Relaxed surfaces of Sr3CrO5 (P4/ncc)

Miller indices refer to the conventional cell with roughly a = 6.9 Å, c = 11.2 Å. A slab's termination, or an adsorbate's site, needn't be the most stable one. Unless it was free, the lattice is the bulk crystal's, which may come from another functional.

A (101) slab (8 Cr, 40 O and 24 Sr atoms), relaxed in r2SCAN with the first 38 atoms held:
72
Lattice="7.011 0 0 0 13.224 0 0 0 27.5329" pbc="T T F"
O 1.091 11.182 10.672
O 5.92 0.399 10.916
O 5.258 9.48 11.034
O 4.049 4.28 11.136
O 5.92 6.434 11.838
Sr 3.929 1.779 11.921
Sr 0.423 8.391 11.921
Sr 1.753 4.778 12.229
O 6.467 3.578 12.259
Cr 5.258 4.861 12.28
Cr 1.753 11.473 12.28
Sr 5.258 11.555 12.332
O 2.962 12.756 12.302
Sr 0.423 1.33 12.639
Sr 3.929 7.942 12.639
O 2.415 9.9 12.722
O 0.544 12.054 13.425
O 1.753 6.854 13.526
O 2.415 2.711 13.645
O 4.596 5.152 13.888
O 5.258 1.009 14.006
O 6.467 9.033 14.108
O 4.596 11.188 14.81
Sr 6.588 6.533 14.894
Sr 3.082 13.145 14.894
O 4.049 8.331 15.231
Sr 1.753 9.532 15.201
Cr 1.753 3.002 15.253
Sr 5.258 3.085 15.304
O 0.544 4.286 15.274
Cr 5.258 9.614 15.253
Sr 3.082 6.084 15.612
Sr 6.588 12.696 15.612
O 1.091 1.429 15.695
O 2.962 3.584 16.397
O 1.753 11.607 16.499
O 1.091 7.465 16.617
O 5.92 9.906 16.861
O 5.276 4.59 8.446
O 3.235 7.584 8.354
O 6.81 12.856 8.389
Sr 3.236 3.675 8.876
O 4.301 1.436 8.988
Sr 6.457 10.395 9.096
Cr 1.841 6.99 9.238
O 0.487 8.171 9.156
Cr 5.352 0.051 9.274
Sr 5.39 6.671 9.253
O 4.292 11.808 9.343
Sr 2.026 0.07 9.445
O 1.381 5.283 9.436
Sr 6.657 3.214 9.627
Sr 3.139 9.678 9.843
O 1.732 2.133 10.518
O 2.493 7.47 10.834
O 4.518 0.393 16.699
O 5.279 5.73 17.015
Sr 3.872 11.409 17.69
Sr 0.354 4.649 17.906
O 5.63 2.581 18.097
Sr 4.985 7.794 18.088
O 2.719 9.279 18.19
Cr 5.17 0.873 18.295
Sr 1.621 1.193 18.28
Cr 1.659 7.812 18.259
Sr 0.554 10.693 18.436
O 6.524 12.916 18.376
O 2.71 6.427 18.545
Sr 3.775 4.188 18.656
O 1.735 3.274 19.087
O 0.201 8.231 19.144
O 3.776 0.279 19.178

A (101) slab with H added as an adsorbate (8 Cr, 1 H, 40 O and 24 Sr atoms, net moment 1 μB), relaxed in r2SCAN with the first 52 atoms held:
73
Lattice="7.011 0 0 0 13.224 0 0 0 27.5329" pbc="T T F"
O 3.235 7.584 7.104
O 6.81 12.856 7.139
O 5.276 4.59 7.196
Sr 3.236 3.675 7.626
O 4.301 1.436 7.738
Sr 6.457 10.395 7.846
O 0.487 8.171 7.906
Cr 5.352 0.051 8.024
Sr 5.39 6.671 8.003
Cr 1.841 6.99 7.988
O 4.292 11.808 8.093
Sr 2.026 0.07 8.195
O 1.381 5.283 8.186
Sr 6.657 3.214 8.377
Sr 3.139 9.678 8.593
O 1.732 2.133 9.268
O 1.091 11.182 9.422
O 2.493 7.47 9.584
O 5.92 0.399 9.666
O 5.258 9.48 9.784
O 4.049 4.28 9.886
O 5.92 6.434 10.588
Sr 3.929 1.779 10.671
Sr 0.423 8.391 10.671
O 6.467 3.578 11.009
Sr 1.753 4.778 10.979
Cr 5.258 4.861 11.03
Cr 1.753 11.473 11.03
Sr 5.258 11.555 11.082
O 2.962 12.756 11.052
Sr 0.423 1.33 11.389
Sr 3.929 7.942 11.389
O 2.415 9.9 11.472
O 0.544 12.054 12.175
O 1.753 6.854 12.276
O 2.415 2.711 12.395
O 4.596 5.152 12.638
O 5.258 1.009 12.756
O 6.467 9.033 12.858
Sr 6.588 6.533 13.644
O 4.596 11.188 13.56
Sr 3.082 13.145 13.644
Cr 1.753 3.002 14.003
O 0.544 4.286 14.024
O 4.049 8.331 13.981
Sr 1.753 9.532 13.951
Cr 5.258 9.614 14.003
Sr 5.258 3.085 14.054
O 1.091 1.429 14.445
Sr 3.082 6.084 14.362
Sr 6.588 12.696 14.362
O 2.962 3.584 15.147
O 1.087 7.474 15.31
O 1.792 11.786 15.427
O 4.497 0.536 15.507
O 5.782 10.134 15.826
O 5.323 5.713 15.852
Sr 0.407 4.741 16.547
Sr 3.912 11.46 16.505
Sr 4.988 7.933 16.729
Sr 1.789 1.065 16.804
O 5.744 2.717 16.86
O 2.689 9.262 16.941
Cr 1.633 7.813 16.977
Cr 5.256 0.998 17.07
O 2.582 6.322 17.212
Sr 0.522 10.74 17.239
O 6.622 13.077 17.168
Sr 3.905 4.28 17.292
O 0.187 8.183 17.87
O 3.882 0.488 18.025
O 1.768 3.239 18.009
H 1.507 3.102 18.923

A (101) slab with H added as an adsorbate (8 Cr, 1 H, 40 O and 24 Sr atoms, net moment 1 μB), relaxed in r2SCAN with the first 52 atoms held:
73
Lattice="7.011 0 0 0 13.224 0 0 0 27.5329" pbc="T T F"
O 3.235 7.584 7.104
O 6.81 12.856 7.139
O 5.276 4.59 7.196
Sr 3.236 3.675 7.626
O 4.301 1.436 7.738
Sr 6.457 10.395 7.846
O 0.487 8.171 7.906
Cr 5.352 0.051 8.024
Sr 5.39 6.671 8.003
Cr 1.841 6.99 7.988
O 4.292 11.808 8.093
Sr 2.026 0.07 8.195
O 1.381 5.283 8.186
Sr 6.657 3.214 8.377
Sr 3.139 9.678 8.593
O 1.732 2.133 9.268
O 1.091 11.182 9.422
O 2.493 7.47 9.584
O 5.92 0.399 9.666
O 5.258 9.48 9.784
O 4.049 4.28 9.886
O 5.92 6.434 10.588
Sr 3.929 1.779 10.671
Sr 0.423 8.391 10.671
O 6.467 3.578 11.009
Sr 1.753 4.778 10.979
Cr 5.258 4.861 11.03
Cr 1.753 11.473 11.03
Sr 5.258 11.555 11.082
O 2.962 12.756 11.052
Sr 0.423 1.33 11.389
Sr 3.929 7.942 11.389
O 2.415 9.9 11.472
O 0.544 12.054 12.175
O 1.753 6.854 12.276
O 2.415 2.711 12.395
O 4.596 5.152 12.638
O 5.258 1.009 12.756
O 6.467 9.033 12.858
Sr 6.588 6.533 13.644
O 4.596 11.188 13.56
Sr 3.082 13.145 13.644
Cr 1.753 3.002 14.003
O 0.544 4.286 14.024
O 4.049 8.331 13.981
Sr 1.753 9.532 13.951
Cr 5.258 9.614 14.003
Sr 5.258 3.085 14.054
O 1.091 1.429 14.445
Sr 3.082 6.084 14.362
Sr 6.588 12.696 14.362
O 2.962 3.584 15.147
O 1.725 11.625 15.227
O 1.105 7.463 15.266
O 4.177 0.505 15.716
O 5.799 9.964 15.67
O 5.283 5.722 15.774
O 5.915 2.585 16.442
Sr 3.78 11.354 16.495
Sr 0.43 4.73 16.597
Sr 4.95 7.786 16.828
O 2.699 9.217 16.837
Cr 1.629 7.788 16.936
Cr 5.205 1.13 16.987
Sr 1.715 1.169 17.069
O 6.372 13.06 17.08
O 2.644 6.363 17.205
Sr 0.572 10.748 17.271
Sr 3.76 4.115 17.444
O 1.681 3.291 17.83
O 0.189 8.198 17.828
O 4.162 1.476 18.192
H 2.278 12.158 18.178

A (101) slab with H added as an adsorbate (8 Cr, 1 H, 40 O and 24 Sr atoms, net moment 1 μB), relaxed in r2SCAN with the first 52 atoms held:
73
Lattice="7.011 0 0 0 13.224 0 0 0 27.5329" pbc="T T F"
O 3.235 7.584 7.104
O 6.81 12.856 7.139
O 5.276 4.59 7.196
Sr 3.236 3.675 7.626
O 4.301 1.436 7.738
Sr 6.457 10.395 7.846
O 0.487 8.171 7.906
Cr 5.352 0.051 8.024
Sr 5.39 6.671 8.003
Cr 1.841 6.99 7.988
O 4.292 11.808 8.093
Sr 2.026 0.07 8.195
O 1.381 5.283 8.186
Sr 6.657 3.214 8.377
Sr 3.139 9.678 8.593
O 1.732 2.133 9.268
O 1.091 11.182 9.422
O 2.493 7.47 9.584
O 5.92 0.399 9.666
O 5.258 9.48 9.784
O 4.049 4.28 9.886
O 5.92 6.434 10.588
Sr 3.929 1.779 10.671
Sr 0.423 8.391 10.671
O 6.467 3.578 11.009
Sr 1.753 4.778 10.979
Cr 5.258 4.861 11.03
Cr 1.753 11.473 11.03
Sr 5.258 11.555 11.082
O 2.962 12.756 11.052
Sr 0.423 1.33 11.389
Sr 3.929 7.942 11.389
O 2.415 9.9 11.472
O 0.544 12.054 12.175
O 1.753 6.854 12.276
O 2.415 2.711 12.395
O 4.596 5.152 12.638
O 5.258 1.009 12.756
O 6.467 9.033 12.858
Sr 6.588 6.533 13.644
O 4.596 11.188 13.56
Sr 3.082 13.145 13.644
Cr 1.753 3.002 14.003
O 0.544 4.286 14.024
O 4.049 8.331 13.981
Sr 1.753 9.532 13.951
Cr 5.258 9.614 14.003
Sr 5.258 3.085 14.054
O 1.091 1.429 14.445
Sr 3.082 6.084 14.362
Sr 6.588 12.696 14.362
O 2.962 3.584 15.147
O 1.125 7.44 15.261
O 1.768 11.676 15.366
O 4.507 0.442 15.471
O 5.878 9.936 15.62
O 5.267 5.766 15.792
Sr 3.882 11.382 16.603
Sr 0.331 4.732 16.658
O 5.666 2.618 16.779
Cr 1.63 7.768 16.909
Sr 4.916 7.911 16.934
O 2.561 9.244 16.85
Cr 5.172 0.96 17.007
Sr 1.627 1.229 16.986
O 6.521 13.042 17.105
O 2.706 6.44 17.192
Sr 0.378 10.685 17.327
Sr 3.77 4.207 17.393
O 1.715 3.319 17.805
O 0.217 7.939 17.815
O 3.862 0.511 17.982
H 5.188 10.146 18.263

A (101) slab with H added as an adsorbate (8 Cr, 1 H, 40 O and 24 Sr atoms, net moment 0.9 μB), relaxed in r2SCAN with the first 52 atoms held:
73
Lattice="7.011 0 0 0 13.224 0 0 0 27.5329" pbc="T T F"
O 3.235 7.584 7.104
O 6.81 12.856 7.139
O 5.276 4.59 7.196
Sr 3.236 3.675 7.626
O 4.301 1.436 7.738
Sr 6.457 10.395 7.846
O 0.487 8.171 7.906
Cr 5.352 0.051 8.024
Sr 5.39 6.671 8.003
Cr 1.841 6.99 7.988
O 4.292 11.808 8.093
Sr 2.026 0.07 8.195
O 1.381 5.283 8.186
Sr 6.657 3.214 8.377
Sr 3.139 9.678 8.593
O 1.732 2.133 9.268
O 1.091 11.182 9.422
O 2.493 7.47 9.584
O 5.92 0.399 9.666
O 5.258 9.48 9.784
O 4.049 4.28 9.886
O 5.92 6.434 10.588
Sr 3.929 1.779 10.671
Sr 0.423 8.391 10.671
O 6.467 3.578 11.009
Sr 1.753 4.778 10.979
Cr 5.258 4.861 11.03
Cr 1.753 11.473 11.03
Sr 5.258 11.555 11.082
O 2.962 12.756 11.052
Sr 0.423 1.33 11.389
Sr 3.929 7.942 11.389
O 2.415 9.9 11.472
O 0.544 12.054 12.175
O 1.753 6.854 12.276
O 2.415 2.711 12.395
O 4.596 5.152 12.638
O 5.258 1.009 12.756
O 6.467 9.033 12.858
Sr 6.588 6.533 13.644
O 4.596 11.188 13.56
Sr 3.082 13.145 13.644
Cr 1.753 3.002 14.003
O 0.544 4.286 14.024
O 4.049 8.331 13.981
Sr 1.753 9.532 13.951
Cr 5.258 9.614 14.003
Sr 5.258 3.085 14.054
O 1.091 1.429 14.445
Sr 3.082 6.084 14.362
Sr 6.588 12.696 14.362
O 2.962 3.584 15.147
O 1.124 7.605 15.292
O 1.786 11.627 15.341
O 4.517 0.382 15.475
O 5.257 5.75 15.617
O 5.831 9.962 15.668
Sr 3.883 11.354 16.468
O 5.586 2.521 16.891
Cr 1.654 7.828 16.937
Sr 1.624 1.205 16.992
Sr 0.147 4.665 17.005
Sr 5 7.591 17.031
O 2.735 9.227 16.975
Cr 5.139 0.855 17.054
O 6.51 12.943 17.139
O 2.56 6.403 17.205
Sr 0.523 10.716 17.193
Sr 3.739 4.21 17.472
O 0.271 8.286 17.821
O 1.701 3.235 17.859
O 3.809 0.264 17.961
H 5.472 5.683 18.51

A (101) slab with H added as an adsorbate (8 Cr, 1 H, 40 O and 24 Sr atoms, net moment 1 μB), relaxed in r2SCAN with the first 52 atoms held:
73
Lattice="7.011 0 0 0 13.224 0 0 0 27.5329" pbc="T T F"
O 3.235 7.584 7.104
O 6.81 12.856 7.139
O 5.276 4.59 7.196
Sr 3.236 3.675 7.626
O 4.301 1.436 7.738
Sr 6.457 10.395 7.846
O 0.487 8.171 7.906
Cr 5.352 0.051 8.024
Sr 5.39 6.671 8.003
Cr 1.841 6.99 7.988
O 4.292 11.808 8.093
Sr 2.026 0.07 8.195
O 1.381 5.283 8.186
Sr 6.657 3.214 8.377
Sr 3.139 9.678 8.593
O 1.732 2.133 9.268
O 1.091 11.182 9.422
O 2.493 7.47 9.584
O 5.92 0.399 9.666
O 5.258 9.48 9.784
O 4.049 4.28 9.886
O 5.92 6.434 10.588
Sr 3.929 1.779 10.671
Sr 0.423 8.391 10.671
O 6.467 3.578 11.009
Sr 1.753 4.778 10.979
Cr 5.258 4.861 11.03
Cr 1.753 11.473 11.03
Sr 5.258 11.555 11.082
O 2.962 12.756 11.052
Sr 0.423 1.33 11.389
Sr 3.929 7.942 11.389
O 2.415 9.9 11.472
O 0.544 12.054 12.175
O 1.753 6.854 12.276
O 2.415 2.711 12.395
O 4.596 5.152 12.638
O 5.258 1.009 12.756
O 6.467 9.033 12.858
Sr 6.588 6.533 13.644
O 4.596 11.188 13.56
Sr 3.082 13.145 13.644
Cr 1.753 3.002 14.003
O 0.544 4.286 14.024
O 4.049 8.331 13.981
Sr 1.753 9.532 13.951
Cr 5.258 9.614 14.003
Sr 5.258 3.085 14.054
O 1.091 1.429 14.445
Sr 3.082 6.084 14.362
Sr 6.588 12.696 14.362
O 2.962 3.584 15.147
O 1.707 11.618 15.246
O 1.107 7.475 15.259
O 5.789 9.925 15.672
O 5.302 5.709 15.775
O 3.868 0.537 15.894
Sr 0.456 4.677 16.646
Sr 3.785 11.36 16.56
Cr 5.283 1.066 16.734
O 5.764 2.68 16.678
Sr 4.954 7.784 16.811
Cr 1.618 7.775 16.936
O 2.709 9.185 16.869
Sr 1.618 1.073 17.001
O 6.208 12.854 17.031
O 2.612 6.324 17.19
Sr 0.563 10.716 17.274
Sr 3.778 4.171 17.387
O 1.773 3.181 17.827
O 0.177 8.161 17.841
O 2.237 12.183 18.306
H 2.481 12.326 19.222

A (101) slab with CH3 added as an adsorbate (1 C, 8 Cr, 3 H, 40 O and 24 Sr atoms, net moment 1 μB), relaxed in r2SCAN with the first 52 atoms held:
76
Lattice="7.011 0 0 0 13.224 0 0 0 27.5329" pbc="T T F"
O 3.235 7.584 7.104
O 6.81 12.856 7.139
O 5.276 4.59 7.196
Sr 3.236 3.675 7.626
O 4.301 1.436 7.738
Sr 6.457 10.395 7.846
O 0.487 8.171 7.906
Cr 5.352 0.051 8.024
Sr 5.39 6.671 8.003
Cr 1.841 6.99 7.988
O 4.292 11.808 8.093
Sr 2.026 0.07 8.195
O 1.381 5.283 8.186
Sr 6.657 3.214 8.377
Sr 3.139 9.678 8.593
O 1.732 2.133 9.268
O 1.091 11.182 9.422
O 2.493 7.47 9.584
O 5.92 0.399 9.666
O 5.258 9.48 9.784
O 4.049 4.28 9.886
O 5.92 6.434 10.588
Sr 3.929 1.779 10.671
Sr 0.423 8.391 10.671
O 6.467 3.578 11.009
Sr 1.753 4.778 10.979
Cr 5.258 4.861 11.03
Cr 1.753 11.473 11.03
Sr 5.258 11.555 11.082
O 2.962 12.756 11.052
Sr 0.423 1.33 11.389
Sr 3.929 7.942 11.389
O 2.415 9.9 11.472
O 0.544 12.054 12.175
O 1.753 6.854 12.276
O 2.415 2.711 12.395
O 4.596 5.152 12.638
O 5.258 1.009 12.756
O 6.467 9.033 12.858
Sr 6.588 6.533 13.644
O 4.596 11.188 13.56
Sr 3.082 13.145 13.644
Cr 1.753 3.002 14.003
O 0.544 4.286 14.024
O 4.049 8.331 13.981
Sr 1.753 9.532 13.951
Cr 5.258 9.614 14.003
Sr 5.258 3.085 14.054
O 1.091 1.429 14.445
Sr 3.082 6.084 14.362
Sr 6.588 12.696 14.362
O 2.962 3.584 15.147
O 1.724 11.631 15.238
O 1.099 7.461 15.264
O 4.17 0.495 15.732
O 5.797 9.964 15.671
O 5.282 5.725 15.773
O 5.913 2.594 16.424
Sr 3.77 11.349 16.513
Sr 0.426 4.71 16.596
Sr 4.952 7.785 16.825
O 2.7 9.198 16.811
Cr 1.626 7.781 16.931
Cr 5.216 1.136 16.985
Sr 1.738 1.147 17.061
O 6.39 13.072 17.085
O 2.635 6.357 17.205
Sr 0.573 10.752 17.27
Sr 3.76 4.105 17.443
O 1.682 3.268 17.819
O 0.193 8.199 17.824
O 4.183 1.517 18.194
C 2.391 12.059 18.791
H 3.292 12.572 19.16
H 2.447 11.06 19.266
H 1.583 12.56 19.358

A (101) slab (8 Cr, 40 O and 24 Sr atoms), relaxed in r2SCAN with the first 52 atoms held:
72
Lattice="7.011 0 0 0 13.224 0 0 0 27.5329" pbc="T T F"
O 3.235 7.584 7.104
O 6.81 12.856 7.139
O 5.276 4.59 7.196
Sr 3.236 3.675 7.626
O 4.301 1.436 7.738
Sr 6.457 10.395 7.846
O 0.487 8.171 7.906
Cr 5.352 0.051 8.024
Sr 5.39 6.671 8.003
Cr 1.841 6.99 7.988
O 4.292 11.808 8.093
Sr 2.026 0.07 8.195
O 1.381 5.283 8.186
Sr 6.657 3.214 8.377
Sr 3.139 9.678 8.593
O 1.732 2.133 9.268
O 1.091 11.182 9.422
O 2.493 7.47 9.584
O 5.92 0.399 9.666
O 5.258 9.48 9.784
O 4.049 4.28 9.886
O 5.92 6.434 10.588
Sr 3.929 1.779 10.671
Sr 0.423 8.391 10.671
O 6.467 3.578 11.009
Sr 1.753 4.778 10.979
Cr 5.258 4.861 11.03
Cr 1.753 11.473 11.03
Sr 5.258 11.555 11.082
O 2.962 12.756 11.052
Sr 0.423 1.33 11.389
Sr 3.929 7.942 11.389
O 2.415 9.9 11.472
O 0.544 12.054 12.175
O 1.753 6.854 12.276
O 2.415 2.711 12.395
O 4.596 5.152 12.638
O 5.258 1.009 12.756
O 6.467 9.033 12.858
Sr 6.588 6.533 13.644
O 4.596 11.188 13.56
Sr 3.082 13.145 13.644
Cr 1.753 3.002 14.003
O 0.544 4.286 14.024
O 4.049 8.331 13.981
Sr 1.753 9.532 13.951
Cr 5.258 9.614 14.003
Sr 5.258 3.085 14.054
O 1.091 1.429 14.445
Sr 3.082 6.084 14.362
Sr 6.588 12.696 14.362
O 2.962 3.584 15.147
O 1.129 7.536 15.266
O 1.764 11.627 15.322
O 4.513 0.384 15.461
O 5.797 9.949 15.678
O 5.287 5.739 15.763
Sr 3.858 11.415 16.491
Sr 0.341 4.616 16.67
O 5.626 2.591 16.826
Sr 4.935 7.794 16.833
Cr 5.181 0.879 17.048
Sr 1.644 1.167 17.021
Cr 1.627 7.802 16.954
O 2.692 9.261 16.972
O 6.535 12.928 17.138
O 2.647 6.384 17.209
Sr 0.523 10.686 17.197
Sr 3.763 4.175 17.399
O 1.734 3.247 17.841
O 0.164 8.186 17.839
O 3.801 0.305 17.958

A (101) slab (8 Cr, 40 O and 24 Sr atoms), relaxed in HSE06+D4 with the first 52 atoms held:
72
Lattice="7.011 0 0 0 13.224 0 0 0 27.5329" pbc="T T F"
O 3.235 7.584 7.104
O 6.81 12.856 7.139
O 5.276 4.59 7.196
Sr 3.236 3.675 7.626
O 4.301 1.436 7.738
Sr 6.457 10.395 7.846
O 0.487 8.171 7.906
Cr 5.352 0.051 8.024
Sr 5.39 6.671 8.003
Cr 1.841 6.99 7.988
O 4.292 11.808 8.093
Sr 2.026 0.07 8.195
O 1.381 5.283 8.186
Sr 6.657 3.214 8.377
Sr 3.139 9.678 8.593
O 1.732 2.133 9.268
O 1.091 11.182 9.422
O 2.493 7.47 9.584
O 5.92 0.399 9.666
O 5.258 9.48 9.784
O 4.049 4.28 9.886
O 5.92 6.434 10.588
Sr 3.929 1.779 10.671
Sr 0.423 8.391 10.671
O 6.467 3.578 11.009
Sr 1.753 4.778 10.979
Cr 5.258 4.861 11.03
Cr 1.753 11.473 11.03
Sr 5.258 11.555 11.082
O 2.962 12.756 11.052
Sr 0.423 1.33 11.389
Sr 3.929 7.942 11.389
O 2.415 9.9 11.472
O 0.544 12.054 12.175
O 1.753 6.854 12.276
O 2.415 2.711 12.395
O 4.596 5.152 12.638
O 5.258 1.009 12.756
O 6.467 9.033 12.858
Sr 6.588 6.533 13.644
O 4.596 11.188 13.56
Sr 3.082 13.145 13.644
Cr 1.753 3.002 14.003
O 0.544 4.286 14.024
O 4.049 8.331 13.981
Sr 1.753 9.532 13.951
Cr 5.258 9.614 14.003
Sr 5.258 3.085 14.054
O 1.091 1.429 14.445
Sr 3.082 6.084 14.362
Sr 6.588 12.696 14.362
O 2.962 3.584 15.147
O 1.136 7.544 15.248
O 1.748 11.615 15.303
O 4.521 0.352 15.447
O 5.779 9.936 15.671
O 5.285 5.742 15.764
Sr 3.83 11.399 16.463
Sr 0.301 4.589 16.664
O 5.581 2.573 16.823
Sr 4.929 7.785 16.824
Cr 1.617 7.801 16.931
O 2.671 9.255 16.95
Cr 5.163 0.864 17.026
Sr 1.632 1.163 17.024
O 6.533 12.941 17.127
O 2.63 6.394 17.196
Sr 0.502 10.686 17.165
Sr 3.728 4.18 17.376
O 1.712 3.244 17.818
O 0.158 8.187 17.801
O 3.788 0.276 17.917

A (101) slab with H added as an adsorbate (8 Cr, 1 H, 40 O and 24 Sr atoms, net moment 1 μB), relaxed in HSE06+D4 with the first 52 atoms held:
73
Lattice="7.011 0 0 0 13.224 0 0 0 27.5329" pbc="T T F"
O 3.235 7.584 7.104
O 6.81 12.856 7.139
O 5.276 4.59 7.196
Sr 3.236 3.675 7.626
O 4.301 1.436 7.738
Sr 6.457 10.395 7.846
O 0.487 8.171 7.906
Cr 5.352 0.051 8.024
Sr 5.39 6.671 8.003
Cr 1.841 6.99 7.988
O 4.292 11.808 8.093
Sr 2.026 0.07 8.195
O 1.381 5.283 8.186
Sr 6.657 3.214 8.377
Sr 3.139 9.678 8.593
O 1.732 2.133 9.268
O 1.091 11.182 9.422
O 2.493 7.47 9.584
O 5.92 0.399 9.666
O 5.258 9.48 9.784
O 4.049 4.28 9.886
O 5.92 6.434 10.588
Sr 3.929 1.779 10.671
Sr 0.423 8.391 10.671
O 6.467 3.578 11.009
Sr 1.753 4.778 10.979
Cr 5.258 4.861 11.03
Cr 1.753 11.473 11.03
Sr 5.258 11.555 11.082
O 2.962 12.756 11.052
Sr 0.423 1.33 11.389
Sr 3.929 7.942 11.389
O 2.415 9.9 11.472
O 0.544 12.054 12.175
O 1.753 6.854 12.276
O 2.415 2.711 12.395
O 4.596 5.152 12.638
O 5.258 1.009 12.756
O 6.467 9.033 12.858
Sr 6.588 6.533 13.644
O 4.596 11.188 13.56
Sr 3.082 13.145 13.644
Cr 1.753 3.002 14.003
O 0.544 4.286 14.024
O 4.049 8.331 13.981
Sr 1.753 9.532 13.951
Cr 5.258 9.614 14.003
Sr 5.258 3.085 14.054
O 1.091 1.429 14.445
Sr 3.082 6.084 14.362
Sr 6.588 12.696 14.362
O 2.962 3.584 15.147
O 1.085 7.491 15.293
O 1.77 11.778 15.41
O 4.502 0.51 15.5
O 5.311 5.713 15.859
O 5.746 10.148 15.896
Sr 0.369 4.736 16.549
Sr 3.88 11.444 16.476
Sr 4.977 7.944 16.706
Sr 1.797 1.044 16.804
O 5.681 2.706 16.847
O 2.661 9.244 16.946
Cr 1.608 7.805 16.962
Cr 5.246 0.984 17.05
O 2.525 6.302 17.193
Sr 0.5 10.748 17.216
O 6.64 13.116 17.166
Sr 3.879 4.291 17.275
O 0.168 8.156 17.848
O 3.885 0.451 17.995
O 1.742 3.223 17.979
H 1.488 3.095 18.893
